Relaxed surfaces of CsRbBa3RhTa3O13 (Cmcm)

Miller indices refer to the conventional cell with roughly a = 5.7 Å, b = 39.5 Å, c = 5.7 Å. A slab's termination, or an adsorbate's site, needn't be the most stable one. Unless it was free, the lattice is the bulk crystal's, which may come from another functional.

A (112) slab (30 Ba, 10 Cs, 130 O, 10 Rb, 10 Rh and 30 Ta atoms), relaxed in r2SCAN+rVV10:
220
Lattice="12.7492 0 0 2.5497 19.7549 0 0 0 29.9043" pbc="T T F"
O 10.293 3.27 7.746
Rb 4.562 2.084 8.342
O 2.885 4.156 8.298
O 9.171 8.2 8.514
O 10.922 6.171 8.732
O 2.923 12.174 8.848
Ta 11.103 4.318 8.936
Ba 4.439 6.047 9.028
O 9.165 16.045 9.02
Ta 10.854 8.257 9.262
Cs 8.495 1.491 9.403
O 12.864 3.864 9.36
O 6.331 4.222 9.431
O 10.925 10.136 9.392
Ba 4.557 10.214 9.357
Rh 11.072 12.221 9.635
Ba 4.603 14.049 9.647
Cs 4.543 18.538 9.57
O 12.766 8.022 9.739
O 10.869 14.127 9.691
O 10.943 18.054 9.699
O 6.274 8.046 9.76
O 12.926 12.029 9.805
Ta 10.785 16.229 9.826
O 2.117 1.968 9.871
Ta 2.078 3.821 9.916
O 6.349 12.087 9.984
Ba 8.227 6.142 10.076
O 1.983 5.951 10.238
O 12.832 15.984 10.227
Rh 1.879 7.967 10.413
Ba 8.204 10.062 10.389
O 6.267 16.068 10.368
O 2.047 10.059 10.501
Ta 1.995 12.037 10.452
O 10.215 4.027 10.573
O 2.057 14.118 10.692
Ba 8.182 14.153 10.682
O 14.831 17.904 10.75
O 3.909 3.963 10.809
Rb 8.234 18.235 10.782
O 5.884 1.87 10.962
O 3.867 7.945 10.98
O 10.275 7.887 11
Rb 12.277 1.507 11.074
Ta 14.535 16.109 11.082
Ta 5.852 3.702 11.179
O 9.965 12.036 11.188
O 3.811 12.021 11.357
O 5.764 5.933 11.509
Ba 12.281 5.946 11.539
O 3.784 15.943 11.538
Ta 5.744 7.918 11.618
O 10.202 16.073 11.646
O 5.745 9.909 11.764
Ba 12.245 9.984 11.787
O 7.704 3.91 11.932
Rh 5.76 11.973 11.927
O 1.292 3.84 11.995
Ba 12.125 13.946 12.121
O 5.742 14.009 12.106
O 7.658 7.885 12.201
Ta 5.694 16.135 12.155
Cs 12.164 18.599 12.232
O 9.621 1.887 12.284
O 1.346 7.914 12.286
O 5.658 17.986 12.287
Cs 3.306 1.238 12.373
O 14.01 11.985 12.447
Ta 9.593 3.704 12.588
O 7.681 11.91 12.565
O 9.603 5.769 12.726
Ba 3.229 5.792 12.755
O 13.964 15.98 12.849
Rh 9.589 7.815 12.901
O 7.654 15.964 12.872
Ba 3.189 9.881 13.027
O 9.568 9.895 13.012
O 5.211 3.708 13.228
O 11.512 3.766 13.191
Ta 9.508 11.874 13.211
Ba 3.174 13.852 13.344
O 9.526 13.878 13.328
O 5.133 7.791 13.535
O 11.549 7.785 13.517
Ta 9.521 16.117 13.541
Rb 7.055 1.293 13.607
O 9.566 17.942 13.629
Rb 3.159 18.245 13.611
O 0.676 1.647 13.7
O 11.42 11.849 13.737
Ta 0.701 3.478 13.83
O 5.095 11.816 13.906
Ba 7.036 5.744 13.993
O 13.429 5.76 13.999
O 11.412 15.819 14.138
Ta 13.412 7.749 14.208
O 5.044 15.841 14.175
Ba 6.99 9.739 14.323
O 13.406 9.74 14.292
Rh 13.38 11.818 14.424
O 2.602 3.637 14.498
O 8.952 3.625 14.473
Ba 6.95 13.828 14.599
O 13.36 13.876 14.618
O 2.535 7.69 14.811
O 8.92 7.695 14.836
Ta 13.296 15.946 14.887
O 13.313 17.786 14.868
Cs 6.968 18.348 14.914
Cs 10.881 1.078 14.99
O 4.537 1.64 15.037
Ta 4.553 3.48 15.017
O 2.565 11.735 15.094
O 8.929 11.731 15.069
O 4.489 5.55 15.286
Ba 10.9 5.598 15.305
O 2.498 15.788 15.407
O 8.897 15.8 15.431
Rh 4.47 7.608 15.481
O 4.443 9.686 15.613
Ba 10.859 9.687 15.581
O 12.806 3.585 15.73
Ta 4.437 11.677 15.696
O 6.438 3.607 15.766
O 4.42 13.665 15.905
Ba 10.813 13.682 15.911
O 12.755 7.61 15.998
Ta 4.399 15.948 16.075
O 6.429 7.577 16.168
O 4.424 17.779 16.205
Rb 1.941 1.18 16.294
O 8.283 1.483 16.275
Rb 10.794 18.133 16.297
Ta 8.329 3.308 16.364
O 6.301 11.64 16.387
O 12.716 11.635 16.369
O 8.324 5.547 16.576
Ba 1.926 5.574 16.56
Ta 8.342 7.551 16.694
O 6.337 15.66 16.713
O 12.639 15.718 16.677
Ba 1.912 9.545 16.877
O 8.282 9.531 16.892
O 10.195 3.462 17.033
Rh 8.26 11.611 17.004
O 3.886 3.446 17.056
Ba 1.871 13.634 17.15
O 8.247 13.657 17.178
O 10.169 7.516 17.339
Ta 8.256 15.721 17.316
O 3.84 7.441 17.457
Cs 14.543 18.187 17.532
O 12.192 1.44 17.617
O 3.754 11.512 17.618
O 8.228 17.539 17.62
Cs 5.685 0.826 17.672
Ta 12.156 3.291 17.75
O 10.192 11.541 17.703
O 12.108 5.417 17.798
Ba 5.724 5.479 17.783
O 3.808 15.586 17.909
Rh 12.09 7.453 17.977
O 10.145 15.516 17.972
Ba 5.604 9.442 18.117
O 12.105 9.517 18.14
O 7.648 3.353 18.258
Ta 12.105 11.508 18.286
O 1.316 3.483 18.367
Ba 5.569 13.48 18.365
O 12.086 13.492 18.395
O 1.289 7.404 18.547
O 7.885 7.39 18.716
Ta 11.997 15.724 18.726
Ta 3.314 3.316 18.823
Rb 5.572 17.918 18.83
O 7.575 11.539 18.904
O 13.982 11.481 18.924
O 11.965 17.556 18.942
Rb 9.615 1.191 19.122
O 13.941 15.463 19.096
O 3.018 1.522 19.155
O 3.043 5.308 19.212
Ba 9.667 5.273 19.222
O 7.635 15.399 19.331
O 3.053 9.366 19.403
O 11.582 3.358 19.536
Ta 3.105 7.389 19.452
Ba 9.646 9.364 19.516
Rh 3.221 11.459 19.492
O 5.018 3.442 19.678
O 3.117 13.475 19.666
Ba 9.622 13.284 19.828
O 11.5 7.339 19.92
Ta 3.023 15.605 19.988
O 2.984 17.458 20.034
Ta 7.064 3.196 20.078
O 4.924 7.397 20.099
O 11.576 11.379 20.144
O 6.906 1.372 20.206
O 6.981 5.299 20.213
O 5.083 11.404 20.165
Cs 0.557 0.888 20.334
Ba 13.246 5.376 20.258
Rh 6.777 7.204 20.269
Ba 13.292 9.212 20.547
O 6.925 9.289 20.513
O 11.519 15.204 20.473
O 4.986 15.562 20.545
Cs 9.355 17.935 20.501
Ta 6.996 11.168 20.642
O 8.684 3.381 20.885
Ba 13.41 13.378 20.876
Ta 6.747 15.107 20.968
O 2.177 7.251 21.057
O 6.928 13.255 21.172
O 8.679 11.225 21.391
O 2.215 15.27 21.606
Rb 13.288 17.342 21.562
O 7.556 16.156 22.159

A (201) slab (30 Ba, 10 Cs, 130 O, 10 Rb, 10 Rh and 30 Ta atoms), relaxed in r2SCAN+rVV10:
220
Lattice="12.7504 0 0 -6.3752 19.7137 0 0 0 29.1144" pbc="T T F"
O 5.867 16.825 7.888
O 4.805 3.945 8.082
O 4.722 7.889 8.204
O -1.577 11.898 8.292
O -1.538 15.984 8.312
Cs 0.187 1.581 8.475
Rb -0.047 18.355 8.583
O 6.283 13.837 8.711
O 6.467 1.836 8.807
Ba 0.047 13.938 8.802
O 6.521 5.877 8.906
O 6.395 9.856 8.888
Ba 0.105 10.023 8.943
Ta 6.368 3.659 8.959
Ba 0.039 5.859 9.017
Ta 6.38 7.782 8.998
Rh 6.592 11.756 8.972
Ta 6.629 15.645 8.997
O 8.378 3.903 9.363
O 1.926 11.86 9.424
O 8.417 12.085 9.374
O -4.329 15.96 9.408
O 1.749 3.956 9.506
O 1.784 7.786 9.487
O 8.306 7.924 9.47
O 1.942 15.85 9.46
Cs 3.877 18.243 9.601
O 10.449 2.049 9.687
Rb 3.819 1.566 9.824
Ba 3.766 5.761 9.76
Ta -2.462 11.952 9.92
Ta -2.359 16.147 9.923
O 10.328 5.761 9.987
Ba 3.768 9.775 9.98
O -2.457 17.989 10.041
Rh 10.159 7.881 10.123
O -2.481 9.901 10.065
Ba 3.691 13.802 10.058
O -2.38 13.928 10.127
Ta 10.085 3.78 10.229
O 5.564 11.832 10.613
O 5.736 3.843 10.745
O -0.659 3.913 10.716
O -0.6 7.855 10.715
O 5.767 15.918 10.656
O 5.77 7.809 10.77
O -0.639 11.871 10.789
O -0.582 15.961 10.851
O 1.224 1.755 11.213
Ta 1.357 16.074 11.225
Cs 7.761 1.187 11.259
Ta 1.261 3.606 11.317
Ba 7.77 9.882 11.344
O 1.435 17.925 11.281
Rb -4.947 18.274 11.348
Ba 7.657 5.849 11.4
O 1.244 5.852 11.409
Ta 1.297 7.842 11.373
O 1.305 9.833 11.357
Rh 1.311 11.903 11.356
O 1.295 13.953 11.36
Ba 7.846 13.852 11.476
O -3.158 11.894 11.943
O 9.51 3.73 12.003
O 3.165 3.799 11.988
O 3.172 7.833 11.971
O 9.607 7.785 12.003
O 3.253 11.9 11.998
O 3.271 15.848 11.988
O -3.183 15.925 12.041
O 5.122 17.93 12.509
Rb 11.469 1.424 12.589
O 5.105 1.854 12.588
Ba -1.287 9.899 12.616
O 5.098 9.887 12.628
Ta 5.103 11.863 12.645
Ba -1.245 13.907 12.593
O 5.155 13.877 12.565
Cs -1.211 18.498 12.57
Ta 5.066 3.692 12.658
Ba -1.239 5.836 12.714
O 5.076 5.759 12.671
Rh 5.089 7.804 12.671
Ta 5.117 16.103 12.652
O 6.997 11.872 13.19
O 0.609 3.791 13.265
O 6.995 3.822 13.279
O 7.055 7.82 13.28
O 0.653 7.862 13.272
O 0.729 15.943 13.319
O 7.013 15.919 13.252
O 0.645 11.901 13.362
Cs 2.533 1.26 13.884
O 8.884 1.751 13.921
Ba 2.5 5.804 13.905
O 8.926 5.803 13.893
O 8.94 9.801 13.885
Ba 2.528 9.857 13.921
Rh -3.805 11.885 13.893
O -3.81 13.948 13.929
Ba 2.554 13.901 13.889
Ta -3.765 16.075 13.891
O -3.8 17.919 13.934
Rb 2.594 18.328 13.882
Ta 8.854 3.583 14.028
Ta 8.926 7.822 13.951
O 10.784 3.784 14.532
O -1.952 7.822 14.545
O 4.505 11.9 14.499
O 4.492 15.945 14.521
O 4.433 3.769 14.594
O 4.419 7.814 14.615
O -1.874 11.891 14.569
O -1.86 15.93 14.582
Ta 0.071 16.131 15.086
Rb 6.331 1.386 15.232
O -0.026 1.795 15.181
Ta -0.06 3.639 15.224
O -0.015 5.766 15.186
Ba 6.371 5.813 15.225
Rh -0.02 7.829 15.221
O -0.015 9.912 15.229
Ba 6.396 9.857 15.193
Ta -0.001 11.892 15.164
O -0.001 13.911 15.221
Ba 6.425 13.909 15.209
O 0.041 17.962 15.193
Cs 6.391 18.454 15.23
O 8.195 3.77 15.796
O 8.28 7.813 15.752
O 1.87 11.893 15.835
O 8.271 11.852 15.842
O -4.435 15.923 15.849
O 1.93 15.892 15.835
O 1.912 3.795 15.863
O 1.928 7.842 15.924
Rh 3.835 11.91 16.443
Ba -2.586 13.878 16.4
O 3.849 13.955 16.443
Cs 10.136 1.216 16.544
Ta 3.808 3.611 16.463
O 3.77 5.836 16.549
Ba 10.169 5.807 16.521
Ta 3.822 7.851 16.469
Ba -2.539 9.815 16.498
O 3.827 9.827 16.486
Ta 3.858 16.022 16.457
O 3.819 17.859 16.527
Rb -2.544 18.29 16.525
O 3.803 1.783 16.605
O -0.642 3.789 17.073
O 5.654 3.865 17.126
O 5.672 7.813 17.116
O -0.682 11.928 17.111
O 5.753 11.881 17.143
O 5.759 15.915 17.126
O -0.585 15.984 17.111
O -0.667 7.82 17.171
Ba 1.079 5.862 17.639
Ta 7.627 11.872 17.741
Ba 1.267 13.864 17.715
O 7.68 13.862 17.705
Rb 1.121 1.44 17.766
O 7.49 1.789 17.834
O 7.629 5.76 17.754
Rh 7.613 7.811 17.758
Ba 1.155 9.832 17.771
O 7.62 9.881 17.758
Ta -5.087 16.107 17.798
Ta 7.568 3.64 17.89
O -5.05 17.959 17.901
Cs 1.164 18.526 17.855
O 9.507 3.753 18.264
O 9.564 7.843 18.325
O 3.155 11.904 18.344
O -3.226 11.859 18.399
O -3.167 15.801 18.398
O 3.189 15.871 18.37
O 3.157 3.796 18.458
O 3.361 7.882 18.501
Ta -1.161 15.934 18.885
O -1.446 5.786 18.987
O -1.345 9.813 19.049
Rh -1.235 11.833 18.991
O 11.382 1.725 19.073
Ba 5.234 5.912 19.056
Ba 5.157 9.939 19.134
O -1.403 13.953 19.128
Ta 11.284 3.567 19.192
Ta -1.364 7.762 19.194
Rb 5.105 18.148 19.291
Ba 5.159 13.953 19.355
O -1.524 17.664 19.427
Cs 5.048 1.471 19.513
O 0.618 11.79 19.644
O 7.141 11.927 19.627
O 7.176 15.758 19.608
O 0.503 3.754 19.706
O 6.983 3.864 19.655
O 0.508 7.628 19.741
O 6.998 7.854 19.691
O 0.547 15.811 19.751
Ta 2.296 4.069 20.117
Rh 2.333 7.958 20.142
Ta 2.544 11.932 20.117
Ba -3.864 13.855 20.097
Ba 8.82 9.691 20.172
O 2.53 9.858 20.227
O 2.404 13.837 20.208
Ta 2.557 16.055 20.155
Ba 8.878 5.775 20.312
O 2.457 17.877 20.308
O 2.642 5.877 20.403
Rb 8.972 1.359 20.531
Cs -4.013 18.133 20.639
O 10.462 3.73 20.803
O -2.249 7.815 20.823
O 4.203 11.824 20.91
O 4.119 15.769 21.033
O 3.057 2.889 21.227

A (221) slab (30 Ba, 10 Cs, 130 O, 10 Rb, 10 Rh and 30 Ta atoms), relaxed in r2SCAN+rVV10 with the first 79 atoms held:
220
Lattice="12.7504 0 0 1.2747 19.878 0 0 0 28.8885" pbc="T T F"
O 3.222 11.79 12.231
O 9.575 11.784 12.185
Ta 5.1 16.04 12.312
O 1.275 5.694 12.365
Ba 7.65 5.703 12.364
Ta 1.275 3.51 12.648
Ba 11.475 13.847 12.596
O 5.1 13.857 12.595
O 3.153 7.761 12.729
O 9.551 7.767 12.775
O 1.275 1.689 12.883
Ta 5.1 11.857 12.853
Cs 7.65 1.143 12.954
O 7.002 15.93 12.962
O 13.388 15.932 12.982
O 5.1 9.889 13.108
Ba 11.475 9.857 13.112
O 3.177 3.783 13.248
O 9.563 3.786 13.268
O 8.925 17.962 13.349
Rb 2.55 18.379 13.295
Rh 5.1 7.831 13.374
O 6.978 11.951 13.473
O 13.376 11.957 13.518
O 5.1 5.799 13.637
Ba 11.475 5.871 13.628
Ta 8.925 16.134 13.586
Ta 5.1 3.744 13.903
Ba 2.55 14.007 13.861
O 8.925 14.079 13.852
O 0.649 7.921 13.971
O 7.047 7.927 14.016
O 5.1 1.916 14.139
Rh 8.925 12.047 14.115
Rb 11.475 1.499 14.193
O 4.463 16.092 14.221
O 10.848 16.095 14.241
Ba 2.55 10.021 14.377
O 8.925 9.989 14.381
O 0.638 3.946 14.507
O 7.023 3.948 14.527
Cs 6.375 18.735 14.535
Ta 8.925 8.021 14.635
O 12.75 18.189 14.606
O 4.474 12.111 14.714
O 10.872 12.117 14.759
Ta 12.75 16.368 14.841
Ba 2.55 6.031 14.893
O 8.925 6.021 14.894
Ba 6.375 14.175 15.125
O 12.75 14.184 15.124
Ta 8.925 3.837 15.176
O 4.451 8.094 15.303
O 10.803 8.088 15.258
O 8.925 2.016 15.412
Ta 12.75 12.184 15.382
Cs 2.55 1.47 15.482
O 1.902 16.257 15.491
O 8.287 16.259 15.511
Ba 6.375 10.185 15.641
O 12.75 10.216 15.637
O 4.462 4.113 15.796
O 10.827 4.11 15.776
Rb 10.2 18.706 15.824
Rh 12.75 8.158 15.903
O 3.825 18.289 15.878
O 1.877 12.278 16.002
O 8.275 12.284 16.047
Ta 3.825 16.461 16.115
O 12.75 6.126 16.166
Ba 6.375 6.198 16.157
Ta 12.75 4.071 16.432
Ba 10.2 14.334 16.39
O 3.825 14.406 16.38
O 8.299 8.248 16.499
O 1.947 8.254 16.545
Rh 3.825 12.374 16.643
Rb 6.375 1.826 16.722
O 12.75 2.243 16.668
O 5.781 16.147 7.509
O 1.068 3.027 8.115
Rb 12.999 17.283 8.12
O 7.318 3.208 8.322
O 2.499 5.054 8.355
O 4.569 11.258 8.517
O 11.09 11.278 8.496
Ba 9.015 5.252 8.653
Rh 2.986 6.746 8.669
O 4.663 7.569 8.732
O 6.273 13.343 8.72
Rb 8.891 1.081 8.82
Ta 6.582 15.16 8.757
Ba 12.876 13.153 8.903
O 11.011 7.065 8.982
Ta 2.626 2.895 9.055
Rh 6.335 11.338 9.136
O 8.402 15.503 9.071
O 10.481 17.232 9.076
Cs 3.957 17.937 9.086
Ba 12.554 9.188 9.185
O 1.886 15.307 9.217
O 2.743 1.09 9.261
O 4.538 3.387 9.366
O 6.425 9.389 9.435
O 10.69 3.353 9.479
Ba 12.669 5.167 9.653
O 6.411 5.549 9.713
Ta 6.4 7.483 9.745
O 1.786 11.428 9.661
O 8.364 11.496 9.732
Ta 6.427 3.161 9.911
Ba 3.683 13.328 9.902
O 10.291 13.636 9.886
Ta 10.243 15.61 9.922
Cs 12.622 0.951 10.019
O 8.294 7.435 10.118
O 1.898 7.478 10.101
Ta 10.216 11.437 10.117
O 6.46 1.351 10.253
Ba 3.706 9.698 10.368
O 12.132 15.534 10.383
O 5.768 15.633 10.396
O 10.306 9.557 10.565
Rb 7.736 18.196 10.64
O 1.324 17.613 10.687
O 1.989 3.448 10.767
O 8.239 3.539 10.834
Rh 10.256 7.471 10.79
O 5.802 11.655 10.999
O 12.054 11.69 11.002
Ta 1.372 15.77 10.979
O 10.197 5.482 11.138
Ba 3.933 5.434 11.209
Ta 10.156 3.382 11.292
Ba 7.746 13.535 11.408
O 1.278 13.716 11.354
O 12.185 7.546 11.463
O 5.723 7.599 11.459
O 10.195 1.542 11.564
Rh 1.245 11.688 11.571
O 9.559 15.862 11.649
Rb 3.968 1.081 11.706
O 3.248 15.749 11.704
O 1.245 9.614 11.801
Ba 7.788 9.736 11.825
Cs 11.553 18.396 11.936
O 12.167 3.621 11.965
O 5.712 3.663 12.013
O 5.138 17.843 11.983
Ta 1.272 7.682 12.098
O 12.15 16.402 16.727
O 5.726 16.439 16.807
O 3.813 10.331 16.948
Ba 10.122 10.421 16.861
O 8.303 4.191 17.111
O 1.874 4.287 17.108
Cs 13.926 19.066 17.056
Ta 3.842 8.368 17.173
O 7.694 18.608 17.236
Ba 10.115 6.474 17.343
O 5.737 12.421 17.328
O 12.134 12.353 17.267
O 3.833 6.368 17.394
Ta 7.705 16.77 17.423
Ba 1.127 14.611 17.614
O 7.625 14.473 17.669
Ta 3.762 4.205 17.774
O 5.722 8.394 17.767
O 12.023 8.39 17.806
Ta 7.591 12.555 17.945
O 9.571 16.515 17.917
O 3.156 16.618 18.021
O 3.834 2.385 18.121
Cs 10.115 1.693 18.212
Ba 1.274 10.491 18.177
O 7.648 10.497 18.177
O 12.075 4.436 18.382
O 5.731 4.528 18.354
O 11.334 18.645 18.419
Rh 7.616 8.478 18.531
Rb 5.178 18.951 18.529
O 3.154 12.629 18.591
O 9.479 12.592 18.615
Ta 7.61 4.418 18.836
Ba 1.421 6.611 18.793
Ta 11.476 16.837 18.818
O 7.588 6.379 18.89
O 11.412 14.662 18.878
O 3.3 8.536 19.028
Ba 5.191 14.941 19.092
Rh 11.44 12.652 19.19
O 7.164 16.658 19.241
O 9.547 8.52 19.255
Rb 1.138 2.126 19.437
O 13.362 16.78 19.371
O 3.259 4.768 19.519
Ba 5.03 10.757 19.53
O 7.346 2.775 19.63
Ta 11.522 8.712 19.577
O 11.273 10.588 19.565
O 2.521 18.979 19.617
O 9.442 4.479 19.743
Ta 2.565 17.157 19.746
O 7.018 12.703 19.802
Ba 5.164 6.906 19.922
O 13.343 12.571 19.938
Ta 11.257 4.82 20.031
Ba 9.012 14.923 20.073
Cs 8.937 19.097 20.064
O 11.488 6.674 20.162
Ta 2.357 13.087 20.238
O 13.214 8.714 20.262
O 6.796 8.914 20.323
O 2.501 14.929 20.262
O 10.59 16.861 20.436
Ba 8.657 10.661 20.564
O 4.163 16.951 20.601
Cs 4.778 2.593 20.831
O 12.08 3.779 21.216
O 3.409 12.105 21.338

A (132) slab (30 Ba, 10 Cs, 130 O, 10 Rb, 10 Rh and 30 Ta atoms), relaxed in r2SCAN+rVV10:
220
Lattice="12.7492 0 0 -5.1002 20.0814 0 0 0 28.7154" pbc="T T F"
O 7.483 16.505 7.745
Rb 9.555 3.079 8.068
O 1.666 5.184 8.09
O 7.913 5.106 8.24
Ba 2.3 15.096 8.336
O 3.34 2.976 8.463
O -0.711 11.341 8.472
O 4.086 13.35 8.546
O 1.486 8.83 8.647
O -2.371 13.335 8.64
Cs 0.567 2.362 8.725
O -4.645 19.286 8.743
Rh -0.168 9.6 8.765
Ba 5.746 11.195 8.804
Cs 1.966 19.805 8.832
Ta 3.237 4.721 8.898
Ta -4.28 17.511 8.861
Ba 9.249 7.118 9.035
O 7.766 9.29 9.003
O -2.427 17.01 9.081
O 3.32 6.993 9.241
O -0.362 15.162 9.162
Ta -0.661 13.202 9.265
O 3.829 17.051 9.266
O 5.183 4.932 9.37
O 11.331 4.925 9.427
Ba 5.806 15.116 9.416
O 7.12 2.775 9.567
O 1.299 13.012 9.602
Ta 3.254 8.813 9.745
Ta 7.059 4.631 9.786
O 3.228 10.785 9.804
O 7.534 13.004 9.827
Ba 9.439 10.979 9.877
O -0.498 18.866 9.895
O -1.325 8.742 9.992
Ta -0.618 17.049 10.003
Ba 0.595 6.485 10.153
O 5.115 8.883 10.157
Rh 3.233 12.852 10.308
Rb 5.74 19.443 10.284
O 1.29 16.855 10.386
O 7.144 6.646 10.491
O 7.722 16.965 10.512
Rb 4.597 2.076 10.688
O 10.879 2.451 10.723
O 2.599 4.602 10.7
O 8.924 4.549 10.795
Rh 7.059 8.702 10.795
Ba -3.253 14.762 10.802
O 3.224 14.854 10.796
O -1.139 12.874 11.038
Ta 10.82 4.265 11.078
O 5.116 12.729 11.087
Ta 3.27 16.972 11.074
O 7 10.719 11.282
O 2.531 8.556 11.418
O 9 8.599 11.442
Ba 0.755 10.749 11.396
O 3.159 18.8 11.362
Cs -3.072 19.489 11.495
Ba 4.611 6.384 11.646
Ta 6.987 12.661 11.633
O 10.837 6.516 11.673
O -1.259 16.655 11.686
O 5.168 16.754 11.753
O -0.01 4.361 11.9
Cs 8.282 1.767 11.986
O 6.317 4.294 12.004
O 7.012 14.662 12.004
O 1.893 2.279 12.107
Ta -1.913 8.418 12.093
Ba 0.782 14.627 12.109
O 8.909 12.542 12.228
O 2.517 12.472 12.298
O -1.863 10.403 12.382
Ta 1.877 4.073 12.495
Ba 4.491 10.449 12.532
Ta 7.04 16.795 12.508
O -0.022 8.316 12.608
O 6.335 8.271 12.735
O 7.086 18.619 12.726
Rb 0.681 18.908 12.81
O 1.899 6.118 12.907
Ba 8.262 6.16 12.866
Rh -1.901 12.423 12.902
O -3.82 16.451 12.979
O 2.545 16.491 13
Rb 12.083 1.642 13.246
O 3.793 4.053 13.23
O 10.241 4.051 13.194
Rh 1.897 8.124 13.319
O -1.923 14.436 13.286
Ba 4.454 14.402 13.272
O 5.727 1.911 13.444
O 6.409 12.323 13.54
O 0.037 12.283 13.558
Ta 5.702 3.724 13.734
Ba 8.269 10.16 13.707
O 1.921 10.181 13.77
Ta -1.924 16.449 13.793
O 10.239 8.105 13.926
O -1.913 18.288 13.931
O 3.835 8.02 13.962
Ba -0.629 5.956 14.127
Cs 4.463 18.881 14.094
O 5.716 5.949 14.215
Ta 1.937 12.171 14.18
O 0.01 16.25 14.243
O 6.428 16.294 14.286
O 1.221 3.787 14.43
O 7.639 3.832 14.472
Ta 5.712 7.91 14.535
O 1.933 14.132 14.5
Cs 3.186 1.201 14.621
Ba 8.278 14.125 14.588
O 9.562 1.794 14.784
O -2.59 11.976 14.789
O 3.814 12.062 14.753
Ta 9.573 3.633 14.923
O 5.728 9.901 14.945
Ba -0.62 9.921 15.009
Ta 1.947 16.358 14.982
O 1.24 7.758 15.176
O 7.612 7.798 15.158
O 1.922 18.171 15.272
O 9.572 5.646 15.429
Ba 3.195 5.679 15.444
Rh 5.752 11.958 15.396
O -2.592 16.031 15.521
O 3.856 16.029 15.486
Rb -4.434 18.439 15.47
O 5.104 3.591 15.716
O 11.469 3.63 15.736
Rh 9.55 7.658 15.814
Ba -0.613 13.921 15.849
O 5.75 13.963 15.808
Rb 6.968 1.173 15.905
O 0.563 1.463 15.99
O 1.314 11.81 15.98
O 7.671 11.765 16.107
Ta 0.609 3.286 16.207
Ba 3.158 9.632 16.184
Ta 5.772 16.008 16.22
O 9.512 9.679 16.333
O 5.132 7.61 16.418
O -1.26 7.54 16.488
Ba 6.867 5.454 16.607
Ta 9.562 11.664 16.622
O 5.756 17.802 16.609
O 0.637 5.419 16.711
O 1.332 15.787 16.712
Cs -0.633 18.315 16.729
O 7.659 15.72 16.815
O 2.481 3.327 16.963
O 8.908 3.427 17.029
O -3.187 13.566 17.042
Ta 0.662 7.42 17.083
Ba 3.038 13.698 17.069
Cs 10.721 0.592 17.22
Ba 6.894 9.333 17.32
O -1.351 11.482 17.274
O 5.118 11.526 17.297
O 4.49 1.281 17.353
O 0.649 9.362 17.434
Ta 4.379 3.109 17.641
O 2.533 7.352 17.628
Ta -3.171 15.817 17.638
O 8.788 7.208 17.677
O 4.425 5.228 17.92
Ba 10.902 5.32 17.914
Rh 0.59 11.379 17.92
O -1.275 15.532 17.921
O 5.05 15.479 18.016
O -3.23 17.63 17.993
Rb 3.052 18.005 18.028
O -0.073 3.116 18.203
O 0.506 13.435 18.225
O 6.359 3.227 18.329
Rb 1.909 0.639 18.432
Rh 4.416 7.23 18.408
O 2.534 11.198 18.558
Ba 7.055 13.596 18.563
Ta 8.267 3.032 18.713
O 8.974 11.339 18.724
O 8.147 1.215 18.82
Ba -1.79 9.102 18.838
O 0.115 7.077 18.889
O 4.421 9.296 18.912
Ta 0.59 15.45 18.929
Ta 4.396 11.269 18.97
O 6.35 7.07 19.113
O 0.529 17.306 19.149
Ba 1.843 4.965 19.3
O 2.466 15.15 19.346
O -3.681 15.156 19.288
O 3.82 3.03 19.449
Ta 8.31 6.88 19.45
O 4.329 13.089 19.475
O 10.076 3.071 19.634
O 8.011 4.919 19.553
O -0.117 10.792 19.713
Ba -1.6 12.963 19.68
Ta 4.412 15.36 19.818
Cs 5.683 0.276 19.884
Ta 11.929 2.57 19.855
Ba 1.903 8.887 19.911
O 12.294 0.796 19.973
Rh 7.817 10.481 19.95
Cs 7.082 17.72 19.99
O 10.021 6.747 20.075
O 6.163 11.251 20.068
O 3.563 6.732 20.169
O 8.36 8.74 20.243
O 4.309 17.105 20.253
Ba 5.349 4.985 20.379
O -0.264 14.976 20.476
O 5.983 14.898 20.626
Rb -1.906 17.002 20.647
O 0.166 3.576 20.97
